Relaxed surfaces of YOsSi3 (I4mm)

Miller indices refer to the conventional cell with roughly a = 4.2 Å, c = 9.9 Å. A slab's termination, or an adsorbate's site, needn't be the most stable one. Unless it was free, the lattice is the bulk crystal's, which may come from another functional.

A (101) slab (4 Os, 12 Si and 4 Y atoms), relaxed in PBEsol with the first 8 atoms held:
20
Lattice="4.1477 0 0 -2.0739 5.3467 0 0 0 29.5783" pbc="T T F"
Si 2.074 0.539 12.371
Os 0 1.537 12.791
Si 0 3.664 13.686
Si 2.074 5.081 14.282
Y 2.074 2.143 15.296
Si 0 4.277 16.194
Os 2.074 5.274 16.614
Si 0 2.055 17.509
Y 2.074 5.275 8.016
Si 2.074 2.192 8.363
Os 0 3.15 8.883
Si 0 5.217 9.937
Si 0 1.422 10.46
Y 2.074 3.761 11.485
Si 2.074 3.474 18.111
Y 2.074 0.505 19.022
Si 0 2.671 19.984
Os 2.074 3.678 20.441
Si 0 0.482 21.37
Si 2.074 1.794 21.839

A (101) slab (8 Os, 24 Si and 8 Y atoms), relaxed in PBEsol with the first 18 atoms held:
40
Lattice="5.7348 0 0 -2.735 7.734 0 0 0 30.592" pbc="T T F"
Si 1.252 1.739 12.371
Si 2.752 5.606 12.371
Os 2.932 3.311 12.791
Os -1.302 7.178 12.791
Si -0.819 2.542 13.686
Si 0.681 6.409 13.686
Si 5.487 0.096 14.282
Si 1.252 3.963 14.282
Y 2.748 1.158 15.296
Y -1.487 5.025 15.296
Si -0.248 2.32 16.194
Si 1.252 6.187 16.194
Os 5.667 0.026 16.614
Os 1.433 3.893 16.614
Si 3.416 3.124 17.509
Si -0.819 6.991 17.509
Si 3.987 0.678 18.105
Si -0.248 4.545 18.105
Y 5.593 0.044 8.059
Si 2.772 1.165 8.564
Si -1.617 5.053 8.59
Os 0.118 6.608 8.928
Os 4.414 2.762 8.958
Si 0.709 2.083 9.821
Si 2.057 5.733 9.823
Si 2.764 3.369 10.461
Si -1.458 7.261 10.48
Y 4.264 0.578 11.451
Y 0.012 4.433 11.477
Y 2.724 5.596 19.049
Y 1.219 1.771 19.052
Si -0.242 6.779 19.881
Si 3.935 2.919 20.029
Os 4.15 0.616 20.447
Os -0.129 4.509 20.479
Si 1.862 3.618 21.339
Si -2.255 7.624 21.269
Si 2.377 1.283 21.875
Si 3.815 5.185 21.907
Y 1.17 6.227 22.412

A (100) slab (6 Os, 18 Si and 6 Y atoms), relaxed in PBEsol:
30
Lattice="4.1477 0 0 0 9.8562 0 0 0 25.6693" pbc="T T F"
Si 2.074 2.302 7.607
Si 0 5.748 7.635
Si 2.074 7.192 7.62
Os 0 3.395 7.654
Y 0 9.855 7.954
Si 0 2.411 9.715
Y 2.074 4.921 9.719
Si 0 7.228 9.728
Os 2.074 8.354 9.717
Si 2.074 0.834 9.789
Y 0 0.041 11.84
Si 2.074 2.338 11.806
Os 0 3.408 11.823
Si 0 5.713 11.769
Si 2.074 7.247 11.771
Y 2.074 4.969 13.829
Os 2.074 8.336 13.847
Si 2.074 0.784 13.901
Si 0 2.319 13.898
Si 0 7.266 13.863
Si 2.074 2.3 15.941
Si 0 5.762 15.88
Os 0 3.426 15.952
Si 2.074 7.339 15.955
Y 0 9.849 15.95
Y 2.074 4.927 17.716
Si 2.074 0.82 18.035
Si 0 2.264 18.049
Os 2.074 8.323 18.015
Si 0 7.231 18.062

A (112) slab (6 Os, 18 Si and 6 Y atoms), relaxed in PBEsol with the first 10 atoms held:
30
Lattice="5.7348 0 0 0 5.8658 0 0 0 29.0819" pbc="T T F"
Os 5.667 0 12.691
Si 3.987 1.466 13.397
Si 3.987 4.399 13.397
Y 1.248 2.933 13.474
Si 1.916 0 13.871
Os 4.168 2.933 15.211
Si 2.487 1.466 15.918
Si 2.487 4.399 15.918
Y 5.483 0 15.994
Si 0.416 2.933 16.391
Os 2.992 0 7.64
Si 1.316 1.309 8.463
Si 1.316 4.557 8.463
Y 4.107 2.933 8.643
Si 4.957 0 8.74
Os 1.433 2.933 10.125
Y 2.797 0 10.93
Si 5.469 1.465 10.873
Si 5.469 4.401 10.873
Si 3.366 2.933 11.406
Os 2.633 0 17.735
Si 1.012 1.545 18.447
Y 4.008 2.933 18.441
Si 1.012 4.32 18.447
Si 4.634 0 18.899
Os 1.136 2.933 20.36
Y 2.423 0 20.785
Si 5.16 1.359 20.949
Si 5.16 4.506 20.949
Si 3.23 2.933 21.351

A (110) slab (5 Os, 15 Si and 5 Y atoms), relaxed in PBEsol with the first 10 atoms held:
25
Lattice="5.7348 0 0 -2.735 5.0407 0 0 0 28.498" pbc="T T F"
Si 2.181 2.115 12.049
Os 0.198 3.295 12.049
Y -2.722 5.033 12.049
Si 2.752 0.069 13.516
Si 4.252 2.589 13.516
Os 4.432 0.775 14.982
Y 1.513 2.512 14.982
Si -2.054 4.635 14.982
Si 2.752 0.069 16.449
Si 4.252 2.589 16.449
Si -1.272 2.808 7.888
Si -0.074 4.82 7.888
Os 4.376 0.809 9.05
Si -2.137 4.685 9.101
Y 1.508 2.515 9.208
Si 2.752 0.088 10.608
Si 4.235 2.58 10.608
Si 2.192 2.109 17.881
Os 0.197 3.296 17.922
Y -2.728 5.036 17.908
Si 2.798 0.014 19.486
Si 4.322 2.574 19.486
Y 1.555 2.487 20.591
Si -2.045 4.63 20.8
Os 4.469 0.753 20.877

A (213) slab (7 Os, 21 Si and 7 Y atoms), relaxed in PBEsol with the first 15 atoms held:
35
Lattice="5.7348 0 0 1.4999 9.1525 0 0 0 26.181" pbc="T T F"
Y 4.248 2.123 10.881
Os 2.932 5.158 10.935
Si 1.252 3.554 11.211
Si 1.252 6.374 12.018
Si 4.916 4.833 12.07
Y 4.248 7.762 12.496
Os 1.433 1.645 12.551
Si 5.487 0.041 12.826
Si 5.487 2.86 13.634
Si 3.416 1.32 13.685
Y 2.748 4.249 14.111
Os 1.433 7.284 14.166
Si 5.487 5.68 14.441
Si 5.487 8.499 15.249
Si 3.416 6.959 15.3
Os 4.453 3.023 7.739
Y 5.586 0.201 8.003
Si 2.792 1.445 8.053
Si 0.735 2.797 8.746
Si 2.794 4.117 8.856
Os 4.432 8.642 9.271
Y 5.639 5.587 9.417
Si 2.721 7.106 9.599
Si 1.289 0.727 10.411
Si 6.355 8.322 10.497
Y 1.238 0.75 15.576
Os 5.638 3.796 15.841
Si 4.022 2.093 16.117
Si 3.925 5.05 16.913
Si 1.883 3.373 17.013
Y 1.222 6.391 17.117
Os 4.161 0.11 17.42
Si 3.98 7.589 17.63
Si 2.04 9.066 18.342
Si 2.429 1.395 18.363
